Relaxed point defects in La4O4SeS2 (Amm2)

Each is one defect in a periodic cell, named by the atoms that it adds and removes. Nearby atoms may have rearranged, and its site needn't be the most stable one. Unless it was free, the lattice is the bulk crystal's, which may come from another functional.

La in place of one S atom (La21O20S9Se5, charge +1), loosely relaxed in r2SCAN:
55
Lattice="-8.5313 -2.0338 6.513 -8.5313 -2.0338 -6.513 8.5313 -8.1352 0" pbc="T T T"
La -4.208 -6.131 -6.421
O -1.962 -10.14 -5.328
O -4.221 -4.14 -5.205
O -4.19 -8.169 -5.012
La -6.321 -4.088 -4.153
La -1.923 -8.115 -4.01
Se -8.038 -2.05 -2.574
Se -8.504 -6.125 -2.493
Se -0.062 -6.076 -2.469
S -4.066 -2.046 -2.286
S -5.298 -6.098 -1.996
S -3.143 -6.131 -2.003
S 3.025 -6.117 -1.894
S -5.84 -10.196 -1.762
S -2.448 -10.144 -1.516
La -6.212 -2.011 -0.416
La -0.359 -8.101 -0.069
La -8.87 -4.104 -0.105
La -8.487 -8.164 -0.033
La -4.299 -8.214 -0.009
La 0.121 -4.09 0.004
La -16.892 -4.038 0
La -12.799 -3.976 -0.013
La -4 -4.221 0.108
La 4.545 -7.968 0.16
O -6.428 -3.943 0.769
O 2.14 -8.271 0.996
O 0.044 -10.156 1.071
O -10.592 -8.177 1.114
O -6.42 -8.06 1.119
O -8.583 -6.069 1.102
O -14.857 -4.077 1.113
O -1.982 -4.068 1.128
O 2.17 -4.147 1.127
O 0.09 -2.033 1.148
O -8.444 -10.159 1.189
O -2.224 -8.104 1.183
O 0.005 -6.162 1.161
O -10.732 -4.097 1.193
O -4.186 -2.02 1.219
O -4.287 -10.123 1.379
O -4.262 -6.046 1.426
La -6.515 -6.037 2.293
La -2.184 -10.2 2.442
La -6.377 -10.114 2.398
La 2.05 -6.171 2.405
La -10.636 -6.12 2.425
La -1.951 -2.022 2.408
La -2.051 -6.121 2.491
La -6.708 -1.896 2.777
Se -0.428 -8.208 4.033
Se -8.578 -4.053 4.039
S -3.333 -8.146 4.458
S -5.34 -4.065 4.476
S -3.187 -4.032 4.484

La in place of one S atom (La21O20S9Se5, charge +3), loosely relaxed in r2SCAN:
55
Lattice="-8.5313 -2.0338 6.513 -8.5313 -2.0338 -6.513 8.5313 -8.1352 0" pbc="T T T"
La -4.198 -6.113 -6.423
O -4.237 -4.127 -5.167
O -4.194 -8.158 -5.058
La -1.935 -8.088 -4.067
La -6.376 -4.108 -4.142
Se -8.458 -6.103 -2.472
Se 0.097 -6.101 -2.463
Se -8.405 -2.043 -2.533
S -4.163 -2.057 -2.356
S -5.225 -10.175 -2.042
S -3.081 -10.181 -1.971
S -5.231 -6.102 -1.992
S -3.079 -6.139 -1.948
La -6.285 -2.012 -0.598
La -8.513 -8.141 -0.014
La -0.262 -8.017 -0.001
La -8.792 -4.194 -0.026
La -16.959 -4.071 -0.007
La 0.103 -4.067 -0.018
La -4.271 -8.127 0.111
La -4.041 -4.225 0.148
La -12.801 -4.075 0.101
La 4.518 -7.999 0.157
O 2.113 -8.292 0.82
O -6.439 -3.892 0.774
O -8.531 -2.035 1.035
O -10.593 -8.134 1.143
O -6.41 -8.094 1.109
O -14.905 -4.074 1.118
O -2 -4.085 1.139
O 2.168 -4.115 1.104
O -8.456 -10.16 1.151
O -2.159 -8.109 1.222
O 6.55 -8.131 1.152
O -8.547 -6.097 1.184
O 0.028 -6.111 1.19
O -10.705 -4.096 1.182
O -4.281 -2.043 1.247
O 0.073 -2.046 1.153
O -4.246 -10.132 1.348
O -4.252 -6.068 1.484
La -2.101 -10.2 2.442
La -6.391 -10.14 2.37
La -6.5 -6.111 2.397
La 2.092 -6.11 2.388
La -1.974 -2.052 2.39
La -10.637 -6.12 2.48
La -1.989 -6.091 2.537
La -6.56 -2.046 2.603
Se 0.116 -8.155 4.008
Se -8.578 -4.046 4.021
S -5.228 -8.172 4.52
S -5.315 -4.074 4.495
S -3.163 -4.033 4.516
S -3.08 -8.153 4.552

La in place of one S atom (La21O20S9Se5, charge -1, atomic moments summing to 1.9 μB), relaxed in r2SCAN:
55
Lattice="-8.5313 -2.0338 6.513 -8.5313 -2.0338 -6.513 8.5313 -8.1352 0" pbc="T T T"
La -4.266 -6.091 -6.403
O -6.451 -2.036 -5.235
O -4.275 -8.109 -5.062
O -4.285 -4.071 -5.022
La -6.61 -4.316 -4.173
La -2.082 -8.12 -4.092
La -5.36 -2.036 -2.598
Se -8.47 -6.131 -2.482
Se -0.009 -6.084 -2.497
Se -8.525 -2.047 -2.481
S -5.295 -6.201 -1.981
S -5.359 -10.197 -1.925
S -3.214 -10.194 -1.931
S -11.575 -6.096 -1.867
S -3.152 -6.143 -1.95
S -2.779 -2.061 -1.619
La -8.625 -8.071 -0.055
La -0.134 -4.096 -0.091
La 0.042 -8.17 -0.023
La -8.516 -4.049 -0.006
La -0.036 -0.022 0.021
La -4.241 -8.141 0.124
La 4.278 -8.148 0.128
La -4.262 -4.084 0.121
La -12.832 -4.068 0.182
O -6.481 -8.059 1.01
O 2.04 -4.142 0.989
O -8.6 -10.123 1.095
O -2.089 -8.175 1.128
O -10.663 -8.105 1.143
O -0.029 -6.124 1.116
O -6.418 -4.099 1.125
O -0.075 -2.086 1.107
O 2.108 -8.117 1.165
O 6.431 -8.118 1.179
O -8.574 -6.07 1.156
O -2.129 -4.119 1.178
O -10.669 -4.049 1.195
O -8.533 -2.044 1.173
O -4.282 -10.157 1.491
O -4.252 -6.148 1.455
O -4.246 -2.041 1.516
La -6.61 -9.93 2.339
La -6.473 -6.054 2.416
La -2.04 -6.134 2.424
La 2.026 -6.134 2.398
La -2.083 -2.06 2.437
La -6.454 -2.049 2.423
La -2.026 -10.17 2.481
La -10.581 -6.078 2.475
Se -0.002 -8.149 4.068
Se -8.189 -4.049 4.051
S -5.309 -8.061 4.544
S -5.221 -4.042 4.542
S -3.169 -8.103 4.567

La in place of one S atom (La21O20S9Se5, charge -3), loosely relaxed in r2SCAN:
55
Lattice="-8.5313 -2.0338 6.513 -8.5313 -2.0338 -6.513 8.5313 -8.1352 0" pbc="T T T"
La -4.249 -6.111 -6.38
O -2.11 -10.163 -5.192
O -4.271 -8.035 -4.952
O -4.305 -3.991 -4.992
La -6.561 -4.104 -4.191
La -2.065 -8.077 -4.03
Se 0.083 -10.147 -2.54
Se -8.5 -6.07 -2.502
Se -0.219 -5.99 -2.499
La -5.448 -1.763 -2.437
S -5.193 -10.172 -2.027
S -3.229 -6.046 -1.975
S -3.003 -10.157 -1.868
S -11.593 -6.114 -1.87
S -5.385 -6.128 -1.948
S 2.701 -7.227 -1.825
S -2.856 -1.992 -1.6
La 8.3 -8.156 -0.152
La -8.776 -8.114 -0.144
La 0.227 -8.115 -0.031
La -0.111 -4.076 -0.028
La -8.435 -4.009 -0.033
La -4.235 -8.113 0.058
La -12.831 -4.057 0.089
La -4.288 -4.093 0.202
La 4.304 -8.111 0.316
O -15.13 -4.052 0.678
O -6.529 -8.125 0.913
O -8.717 -10.129 1.022
O 2.054 -4.041 1
O -2.062 -8.138 1.135
O -8.581 -6.083 1.088
O -0.088 -2.048 1.119
O 0.021 -10.145 1.176
O -10.708 -8.03 1.204
O 0.017 -6.107 1.153
O -6.418 -4.194 1.199
O -2.12 -4.142 1.209
O -10.64 -3.997 1.17
O 2.153 -8.083 1.313
O -4.25 -10.119 1.352
O -4.274 -6.209 1.502
O -4.212 -2.103 1.621
La -6.625 -10.137 2.056
La -2.024 -10.111 2.397
La -6.546 -6.186 2.363
La -2.031 -6.177 2.473
La -10.577 -6.01 2.457
La 2.049 -6.048 2.483
La -6.43 -2.061 2.452
La -2.039 -2.064 2.5
Se -8.236 -4.116 4.004
Se 0.398 -8.147 4.056
S -5.238 -4.18 4.511
S -2.732 -7.898 4.902

La in place of one S atom (La21O20S9Se5, charge +2, atomic moments summing to 0.7 μB), relaxed in r2SCAN:
55
Lattice="-8.5313 -2.0338 6.513 -8.5313 -2.0338 -6.513 8.5313 -8.1352 0" pbc="T T T"
La -4.218 -6.116 -6.409
O -4.243 -4.126 -5.177
O -4.205 -8.16 -5.031
La -6.362 -4.092 -4.137
La -1.944 -8.109 -4.022
Se -8.199 -2.034 -2.561
Se -8.497 -6.114 -2.476
Se 0.021 -6.085 -2.462
S -4.131 -2.04 -2.319
S -5.271 -6.09 -1.989
S -3.119 -6.126 -1.969
S -5.558 -10.189 -1.921
S 3.174 -6.121 -1.948
S -2.665 -10.176 -1.715
La -6.247 -2.025 -0.491
La -8.851 -4.146 -0.064
La -4.294 -8.173 0.049
La -8.522 -8.147 -0.009
La -0.317 -8.054 -0.035
La -16.946 -4.058 0.011
La 0.1 -4.075 0.004
La -12.811 -4.023 0.048
La -4.027 -4.222 0.139
La 4.515 -7.979 0.165
O -6.45 -3.928 0.804
O 2.103 -8.276 0.897
O 0.007 -10.164 1.053
O -10.607 -8.15 1.142
O -6.427 -8.076 1.107
O -8.585 -6.073 1.143
O -14.895 -4.071 1.114
O -2.004 -4.075 1.145
O 2.155 -4.128 1.123
O -8.464 -10.159 1.173
O -2.2 -8.109 1.202
O 6.544 -8.116 1.177
O 0.003 -6.137 1.173
O -10.731 -4.09 1.196
O -4.249 -2.03 1.226
O 0.065 -2.037 1.164
O -4.275 -10.123 1.374
O -4.264 -6.06 1.458
La -6.52 -6.068 2.339
La -2.153 -10.191 2.449
La -6.396 -10.127 2.391
La 2.061 -6.151 2.4
La -1.982 -2.024 2.422
La -10.651 -6.118 2.46
La -2.032 -6.104 2.514
La -6.647 -1.981 2.691
Se -0.151 -8.172 4.007
Se -8.595 -4.042 4.038
S -3.2 -8.141 4.518
S -5.349 -4.077 4.497
S -3.198 -4.041 4.505

La in place of one S atom (La21O20S9Se5, charge -2, atomic moments summing to 0.4 μB), loosely relaxed in r2SCAN:
55
Lattice="-8.5313 -2.0338 6.513 -8.5313 -2.0338 -6.513 8.5313 -8.1352 0" pbc="T T T"
La -4.243 -6.131 -6.413
O -2.101 -10.161 -5.167
O -4.276 -8.035 -4.959
O -4.309 -4.013 -5.039
La -6.584 -4.108 -4.32
La -2.077 -8.068 -4.028
Se -8.485 -6.056 -2.5
Se -0.193 -6.006 -2.52
Se -8.365 -2.061 -2.526
La -5.434 -1.8 -2.38
S -5.161 -10.146 -2.02
S -5.376 -6.053 -1.958
S -3.221 -6.032 -1.956
S -11.591 -6.116 -1.873
S -2.967 -10.148 -1.843
S 2.722 -7.267 -1.837
S -2.837 -2.028 -1.587
La -8.785 -8.109 -0.149
La -0.145 -4.089 -0.063
La 0.208 -8.104 -0.027
La -8.497 -4.027 0.01
La -4.229 -8.108 0.076
La -12.828 -4.054 0.092
La -4.268 -4.084 0.231
La 4.314 -8.111 0.332
O -15.144 -4.058 0.707
O -6.525 -8.11 0.908
O -8.724 -10.124 1.031
O 2.04 -4.053 0.961
O -8.598 -6.088 1.097
O 0.006 -6.105 1.147
O -0.105 -2.052 1.071
O 0.014 -10.135 1.172
O -2.072 -8.138 1.154
O -10.72 -8.04 1.2
O -6.439 -4.17 1.166
O -2.123 -4.145 1.225
O -10.647 -3.999 1.179
O 2.147 -8.087 1.307
O -4.271 -10.135 1.4
O -4.278 -6.194 1.502
O -4.211 -2.096 1.637
La -6.644 -10.107 2.037
La -2.024 -10.102 2.423
La -6.55 -6.165 2.357
La -2.028 -6.176 2.488
La -10.593 -6.031 2.454
La 2.042 -6.043 2.465
La -6.436 -2.053 2.467
La -2.033 -2.068 2.505
Se -8.243 -4.098 3.989
Se 0.441 -8.128 4.077
S -5.229 -4.169 4.504
S -2.694 -7.951 4.913
La -0.256 -10.175 6.348

O in place of one La atom (La19O21S10Se5, charge +1), loosely relaxed in r2SCAN:
55
Lattice="-8.5313 -2.0338 6.513 -8.5313 -2.0338 -6.513 8.5313 -8.1352 0" pbc="T T T"
La -4.242 -6.103 -6.472
La -8.481 -2.067 -6.465
O -4.221 -8.112 -5.208
O -6.61 -2.012 -5.216
O -4.284 -4.512 -4.935
La -2.008 -8.088 -4.168
La -6.356 -4.003 -4.223
S -4.572 -10.101 -2.455
Se -8.482 -6.137 -2.514
Se 0.034 -6.077 -2.482
Se -0.207 -10.187 -2.429
S -3.266 -6.11 -2.051
S -5.403 -6.118 -1.969
S -5.076 -2.049 -2.035
S -10.653 -6.139 -1.843
S -2.957 -2.054 -1.785
S -6.274 -10.349 -1.343
La 0.038 -8.157 -0.071
La -8.487 -4.034 -0.054
La -8.548 -8.085 -0.017
La 0.036 -4.102 -0.044
La -4.317 -8.093 0.097
La 4.331 -8.148 0.075
La -4.234 -4.084 0.082
O -10.565 -4.02 0.879
O -2.058 -8.116 1.004
O 2.087 -4.151 1.042
O -8.556 -10.139 1.076
O -10.607 -8.168 1.065
O 2.166 -8.15 1.052
O -6.482 -8.034 1.08
O -8.535 -6.06 1.115
O 0.032 -6.132 1.14
O -2.082 -4.105 1.118
O -6.397 -4.05 1.089
O -0.027 -2.078 1.122
O -8.474 -2.027 1.145
O 6.416 -8.144 1.171
O -4.248 -6.079 1.424
O -4.231 -2.086 1.389
O -4.316 -9.718 1.599
O -11.763 -4.069 1.723
La -2.216 -10.183 2.281
La -10.7 -6.099 2.311
La -2.047 -6.121 2.299
La 2.159 -6.09 2.27
La -6.411 -2.047 2.328
La -6.431 -10.163 2.354
La -6.512 -6.121 2.364
La -2.023 -2.047 2.36
Se 0.258 -8.096 4.01
Se -8.497 -4.055 4.032
S -5.157 -8.137 4.461
S -3.018 -8.149 4.544
S -6.319 -4.057 4.719

O in place of one La atom (La19O21S10Se5, charge +3), loosely relaxed in r2SCAN:
55
Lattice="-8.5313 -2.0338 6.513 -8.5313 -2.0338 -6.513 8.5313 -8.1352 0" pbc="T T T"
O -4.144 -8.145 -5.214
O -8.638 -3.829 -4.997
La -1.913 -8.037 -4.166
La -6.235 -3.984 -4.085
Se -8.463 -6.1 -2.502
S -3.651 -10.136 -2.35
Se 0.198 -5.855 -2.34
S -3.996 -2.01 -2.26
S -5.172 -6.098 -2.041
S -3.025 -6.052 -2.005
Se -1.458 -10.106 -1.839
S -6.657 -10.442 -1.734
S -6.047 -1.968 -1.716
La -8.404 -8.162 0.01
La -12.712 -8.146 0.026
La -4.125 -8.079 0.02
La 0.13 -8.01 -0.004
La -12.777 -4.071 0.049
La -8.439 -4.12 -0.001
La -4.236 -4.066 0.029
La 4.322 -8.132 0.063
La 0.069 -3.968 0.102
O -0.627 -0.678 0.666
O -6.274 -8.068 1.011
O 0.126 -10.121 1.092
O -10.552 -8.093 1.056
O -1.963 -8.061 1.119
O -10.556 -4.099 1.093
O -6.346 -4.107 1.112
O -2.064 -4.027 1.084
O 2.161 -3.999 1.095
O -4.125 -10.097 1.175
O 6.637 -8.302 1.239
O 2.215 -8.053 1.163
O -8.441 -6.1 1.175
O 0.102 -6.049 1.226
O -12.682 -6.163 1.327
O -4.153 -6.073 1.346
O -4.226 -2.04 1.311
O -8.434 -9.956 1.393
O -14.604 -4.084 1.375
La -2.017 -10.161 2.23
La -6.338 -10.153 2.281
La -10.549 -6.128 2.327
La -6.397 -2.045 2.301
La -6.339 -6.134 2.366
La -2.028 -6.064 2.365
La 2.224 -6.021 2.366
La -2.229 -2.186 2.577
Se -8.53 -3.686 4.197
S -5.091 -8.151 4.436
S -2.957 -8.227 4.512
S -3.16 -4.156 4.532
S -5.292 -4.043 4.502
Se -0.119 -9.447 4.766

O in place of one La atom (La19O21S10Se5, charge -1, atomic moments summing to 1.4 μB), loosely relaxed in r2SCAN:
55
Lattice="-8.5313 -2.0338 6.513 -8.5313 -2.0338 -6.513 8.5313 -8.1352 0" pbc="T T T"
La -4.295 -6.091 -6.419
O -4.282 -8.152 -5.085
O -4.288 -4.528 -4.819
La -2.015 -8.153 -4.151
La -6.43 -4.032 -4.201
Se -8.572 -6.098 -2.517
Se -0.034 -6.103 -2.518
Se -8.509 -2.057 -2.472
S -5.318 -10.241 -1.985
S -3.249 -10.228 -1.982
S -5.383 -6.117 -1.975
S -3.24 -6.13 -1.981
S -5.178 -2.038 -2.008
S -3.068 -2.036 -1.843
La -8.557 -8.144 -0.083
La -0.007 -8.131 -0.064
La -8.531 -4.068 -0.056
La -0.032 -4.072 -0.073
La -4.293 -8.147 0.098
La 4.261 -8.113 0.128
La -4.287 -4.089 0.113
O -10.611 -8.197 1.047
O -6.503 -8.09 1.021
O -2.067 -8.075 1.034
O -10.708 -4.058 0.996
O -6.469 -4.07 1.043
O 2.023 -4.113 1.014
O -8.551 -10.169 1.084
O 2.087 -8.131 1.076
O 6.423 -8.134 1.091
O -8.581 -6.087 1.088
O -0.02 -6.095 1.119
O -2.13 -4.085 1.091
O -0.051 -2.058 1.081
O -8.552 -2.039 1.094
O -15.109 -4.079 1.171
O -4.296 -6.082 1.426
O -4.296 -2.039 1.414
O -4.273 -9.705 1.697
O -11.747 -4.064 1.976
La -6.419 -10.217 2.308
La -2.13 -10.059 2.397
La -10.673 -6.211 2.389
La -6.544 -6.143 2.353
La -2.056 -6.098 2.375
La 2.017 -6.076 2.36
La -6.522 -2.023 2.377
La -2.043 -2.027 2.372
Se -0.004 -8.12 3.981
Se -8.549 -4.079 3.954
S -5.363 -8.127 4.531
S -3.221 -8.103 4.536
S -5.333 -4.03 4.496
S -3.261 -3.981 4.536
La -8.483 -2.041 6.457

O in place of one La atom (La19O21S10Se5, charge -3), loosely relaxed in r2SCAN:
55
Lattice="-8.5313 -2.0338 6.513 -8.5313 -2.0338 -6.513 8.5313 -8.1352 0" pbc="T T T"
La -4.286 -6.099 -6.335
O -4.229 -8.116 -5.011
O -4.313 -4.057 -5.033
La -2.022 -8.12 -4.079
La -6.498 -4.06 -4.061
Se -0.015 -10.13 -2.468
Se 0.053 -6.092 -2.427
Se -8.505 -6.039 -2.435
S -5.156 -6.123 -2.078
S -5.406 -1.999 -1.953
S -3.243 -2.012 -1.984
S -5.355 -10.102 -1.86
S -3.212 -10.106 -1.903
S -11.755 -6.076 -1.893
S -3.026 -6.105 -1.919
La -8.508 -12.16 -0.022
La -8.542 -8.054 0.046
La 0 -4.065 0.045
La -8.634 -3.989 0.038
La 0.016 -8.141 0.07
La 4.228 -8.145 0.18
La -4.268 -8.045 0.195
O -6.423 -4.935 0.168
La -12.836 -4.029 0.15
La -4.253 -3.961 0.18
O 2.095 -7.873 0.934
O -0.298 -10.133 1.035
O 6.497 -8.061 1.115
O -8.501 -10.115 1.17
O -10.645 -8.118 1.158
O -6.445 -8.064 1.17
O -2.159 -8.045 1.21
O -0.042 -6.069 1.226
O -10.742 -4.072 1.176
O 2.092 -4.074 1.164
O -14.97 -4.037 1.153
O -2.063 -4.047 1.158
O 0.022 -1.996 1.171
O -8.646 -6.061 1.271
O -6.515 -3.904 1.288
O -4.01 -1.986 1.304
O -4.29 -10.112 1.482
O -4.251 -6.026 1.56
La -6.485 -10.122 2.441
La 2.036 -6.179 2.439
La -6.522 -6.009 2.448
La -2.047 -1.982 2.418
La -2.033 -10.12 2.453
La -10.62 -6.061 2.488
La -2.045 -6.054 2.5
Se -0.073 -8.043 4.127
Se -8.675 -4.1 4.14
S -5.34 -8.097 4.557
S -3.182 -8.088 4.597
S -5.366 -4.071 4.65

O in place of one La atom (La19O21S10Se5, charge -5), loosely relaxed in r2SCAN:
55
Lattice="-8.5313 -2.0338 6.513 -8.5313 -2.0338 -6.513 8.5313 -8.1352 0" pbc="T T T"
La -4.302 -6.12 -6.319
O -4.329 -4.104 -5.07
O -4.248 -8.08 -4.964
La -6.516 -4.048 -4.08
La -2.046 -8.131 -4.041
Se -0.069 -10.121 -2.563
Se -0.051 -6.214 -2.361
Se -8.45 -6.029 -2.374
S -4.663 -1.863 -2.313
S -3.286 -10.125 -1.95
S -5.352 -5.995 -1.953
S -5.427 -10.11 -1.876
S -3.203 -6.007 -1.911
S -2.48 -1.993 -1.88
S 3.108 -6.19 -1.849
S -11.593 -6.137 -1.84
O -6.581 -2.416 -0.22
La 8.471 -8.13 -0.016
La -8.58 -8.063 0.054
La -12.815 -4.073 0.116
La -0.101 -4.127 0.061
La -8.274 -3.897 0.142
La 0.242 -8.388 0.155
La 4.198 -8.181 0.235
La -4.273 -8.044 0.153
La -4.66 -3.707 0.165
O -2.155 -8.11 1.125
O 6.445 -8.053 1.131
O 2.173 -7.836 1.142
O -6.392 -4.635 1.148
O -14.992 -4.07 1.103
O -8.533 -10.146 1.16
O -6.486 -8.159 1.152
O -10.666 -8.142 1.164
O -0.018 -6.12 1.228
O -10.795 -4.09 1.226
O -2.104 -4.081 1.219
O 2.054 -4.048 1.168
O -0.016 -2.03 1.181
O -0.377 -10.185 1.274
O -8.637 -6.143 1.297
O -4.348 -10.117 1.364
O -4.021 -1.939 1.443
O -4.264 -6.288 1.649
La -6.501 -10.171 2.395
La -2.096 -6.129 2.429
La -2.194 -10.149 2.469
La 1.998 -6.099 2.509
La -10.603 -6.044 2.457
La -2.037 -2.042 2.474
La -6.49 -6.207 2.602
Se -0.162 -8.032 4.163
Se -8.254 -4.159 4.221
S -3.267 -8.139 4.638
S -5.223 -4.137 4.614

O in place of one La atom (La19O21S10Se5, charge +2, atomic moments summing to 0.8 μB), relaxed in r2SCAN:
55
Lattice="-8.5313 -2.0338 6.513 -8.5313 -2.0338 -6.513 8.5313 -8.1352 0" pbc="T T T"
La -4.23 -6.086 -6.474
La -8.453 -2.075 -6.475
O -4.216 -8.114 -5.221
O -6.571 -2.014 -5.238
O -4.237 -4.476 -4.938
La -1.999 -8.139 -4.17
La -6.347 -4.004 -4.231
S -4.493 -10.057 -2.493
Se -8.545 -6.119 -2.496
Se 0.025 -6.091 -2.495
Se -0.195 -10.196 -2.431
S -3.327 -6.162 -2.047
S -5.458 -6.132 -1.963
S -5.142 -2.041 -2.037
S -3.045 -2.042 -1.877
S -10.702 -6.059 -1.819
S -6.161 -10.457 -1.388
La 0.038 -8.136 -0.081
La 0.057 -4.09 -0.053
La -8.54 -8.11 -0.018
La -8.511 -4.04 -0.037
La -4.318 -8.105 0.08
La 4.327 -8.126 0.059
La -4.252 -4.097 0.063
O 2.158 -8.153 1.028
O -2.057 -8.071 1.019
O 2.109 -4.131 1.048
O -10.703 -4.049 1.044
O -8.539 -10.157 1.084
O -0.003 -10.163 1.145
O -10.597 -8.205 1.075
O 6.428 -8.153 1.131
O -6.473 -8.057 1.071
O -8.568 -6.064 1.116
O 0.039 -6.116 1.141
O -2.086 -4.091 1.072
O -6.437 -4.049 1.057
O -0.009 -2.076 1.121
O -4.246 -2.087 1.344
O -4.263 -6.074 1.407
O -4.259 -9.758 1.571
O -11.7 -4.076 1.984
La -6.41 -10.177 2.337
La -2.174 -10.012 2.338
La -2.049 -6.063 2.295
La 2.167 -6.084 2.264
La -6.414 -2.041 2.307
La -2.033 -2.04 2.334
La -10.657 -6.272 2.392
La -6.512 -6.126 2.351
Se 0.331 -8.088 4.039
Se -8.543 -4.05 4.02
S -5.11 -8.112 4.439
S -2.976 -8.089 4.559
S -6.38 -4.089 4.684

O in place of one La atom (La19O21S10Se5, charge +4, atomic moments summing to 0.7 μB), loosely relaxed in r2SCAN:
55
Lattice="-8.5313 -2.0338 6.513 -8.5313 -2.0338 -6.513 8.5313 -8.1352 0" pbc="T T T"
O -4.17 -8.13 -5.21
O -4.179 -4.11 -5.177
O -8.716 -3.831 -5.168
La -1.929 -8.039 -4.228
La -6.295 -3.976 -4.145
Se -8.443 -6.069 -2.515
Se 0.269 -5.975 -2.413
S -4.097 -2.008 -2.293
S -3.342 -10.135 -2.213
Se -1.069 -10.135 -2.102
S -5.144 -6.085 -2.093
S -2.999 -6.072 -2.014
S -11.63 -6.183 -1.949
S -6.757 -10.291 -1.804
S -6.132 -1.961 -1.739
La -12.716 -8.125 0.019
La -8.433 -8.068 -0.034
La -4.172 -8.076 0.016
La 0.089 -8.054 0.014
La 4.258 -8.123 0.043
La -8.466 -4.082 0.033
La -4.271 -4.068 0.011
La 0.008 -4.045 0.026
La -12.739 -4.066 0.077
O -1.101 -1.043 0.449
O -6.322 -8.059 1.021
O 2.11 -3.99 1.035
O -10.555 -8.065 1.075
O -2.024 -8.088 1.131
O -6.378 -4.089 1.13
O -2.098 -4.06 1.055
O -8.441 -10.061 1.154
O -4.177 -10.096 1.205
O 0.069 -10.106 1.209
O 6.54 -8.294 1.215
O 2.188 -8.037 1.168
O -8.471 -6.066 1.214
O 0.055 -6.053 1.211
O -10.578 -4.052 1.165
O -4.187 -6.069 1.325
O -14.675 -4.057 1.306
O -4.247 -2.036 1.288
La -6.365 -10.13 2.284
La -2.089 -10.123 2.315
La 2.176 -5.974 2.335
La -6.381 -2.036 2.314
La -10.573 -6.129 2.355
La -6.338 -6.119 2.374
La -2.068 -6.061 2.362
La -2.251 -2.221 2.546
S -4.778 -8.139 4.326
Se -8.423 -3.493 4.284
S -5.23 -4.012 4.494
S -2.67 -8.185 4.663
Se 0.361 -9.643 5.685

O in place of one La atom (La19O21S10Se5, charge -2, atomic moments summing to 0.6 μB), loosely relaxed in r2SCAN:
55
Lattice="-8.5313 -2.0338 6.513 -8.5313 -2.0338 -6.513 8.5313 -8.1352 0" pbc="T T T"
La -4.291 -6.078 -6.41
O -6.59 -2.044 -5.329
O -4.281 -8.122 -5.084
O -4.312 -4.528 -4.799
La -2.027 -8.105 -4.158
La -6.437 -4.023 -4.196
Se -0.075 -10.173 -2.478
Se -8.559 -6.099 -2.528
Se -0.018 -6.107 -2.511
S -5.371 -10.2 -1.975
S -3.293 -10.148 -2.037
S -5.353 -6.11 -1.966
S -3.214 -6.108 -1.969
S -5.375 -2.041 -1.896
S -3.23 -2.038 -1.819
La -8.55 -8.128 -0.067
La -8.46 -4.067 -0.08
La -0.048 -4.064 -0.063
La 0.016 -8.152 -0.048
La -4.286 -8.161 0.116
La 4.259 -8.122 0.143
La -4.279 -4.085 0.143
O -10.565 -4.051 0.762
O -10.612 -8.155 1.03
O -6.494 -8.11 1.03
O -2.055 -8.112 1.016
O 2.016 -4.106 1.004
O -8.558 -10.156 1.088
O 2.099 -8.118 1.115
O 6.423 -8.127 1.101
O -8.527 -6.091 1.092
O -0.018 -6.103 1.113
O -6.429 -4.084 1.105
O -2.126 -4.089 1.109
O -0.063 -2.056 1.097
O -8.486 -2.038 1.103
O -4.278 -6.118 1.435
O -4.289 -2.033 1.46
O -4.295 -9.71 1.724
O -11.674 -4.066 1.741
La -6.426 -10.228 2.325
La -2.139 -10.18 2.338
La -10.682 -6.092 2.336
La -6.531 -6.151 2.369
La -2.051 -6.136 2.368
La 2.02 -6.066 2.362
La -6.515 -2.032 2.406
La -2.049 -2.029 2.391
Se -0.011 -8.135 3.998
Se -8.559 -4.066 3.984
S -5.339 -8.144 4.545
S -3.2 -8.128 4.545
S -5.333 -4.071 4.498
S -3.251 -4.058 4.51
La -8.494 -2.038 6.488

O in place of one La atom (La19O21S10Se5, charge -4, atomic moments summing to 0.7 μB), loosely relaxed in r2SCAN:
55
Lattice="-8.5313 -2.0338 6.513 -8.5313 -2.0338 -6.513 8.5313 -8.1352 0" pbc="T T T"
La -0.081 -10.154 -6.467
La -4.329 -6.079 -6.297
O -4.284 -8.101 -4.989
O -4.304 -4.065 -4.978
La -2.093 -8.093 -4.019
La -6.53 -4.041 -3.924
Se -0.207 -10.004 -2.466
Se -8.458 -6.084 -2.373
Se -0.017 -6.02 -2.386
S -5.271 -2.104 -2.005
S -3.337 -10.128 -1.894
S -5.257 -6.243 -1.942
S -3.118 -6.113 -1.874
S 3.146 -6.114 -1.904
S -5.482 -10.152 -1.804
S -11.599 -6.113 -1.786
S -2.216 -1.95 -1.651
O -6.302 -3.333 -1.478
La -8.342 -3.967 0.048
La -8.577 -8.07 0.075
La -0.01 -8.121 0.064
La -0.083 -4.018 0.1
La 4.223 -8.168 0.198
La -4.285 -8.132 0.224
La -12.835 -4.069 0.199
La -4.37 -4.003 0.185
O 2.075 -7.877 0.941
O -0.213 -10.139 1.058
O -6.398 -4.312 1.14
O -8.563 -10.122 1.201
O -10.672 -8.093 1.193
O -6.468 -8.131 1.187
O -2.148 -8.1 1.214
O 6.403 -8.047 1.219
O -0.075 -6.055 1.244
O -15.014 -4.051 1.186
O -10.702 -4.07 1.247
O 2.049 -4.047 1.202
O -8.587 -6.066 1.255
O -2.128 -4.072 1.258
O -4.078 -2.008 1.317
O -0.047 -1.996 1.28
O -4.262 -6.13 1.524
O -4.301 -10.17 1.554
La -6.55 -10.166 2.473
La -1.986 -10.156 2.465
La 2.004 -6.167 2.456
La -6.471 -6.07 2.512
La -2.09 -6.074 2.514
La -10.593 -6.032 2.489
La -2.131 -2.008 2.491
Se -0.148 -8.021 4.175
Se -8.093 -3.983 4.206
S -3.231 -8.116 4.621
S -5.336 -4.107 4.659
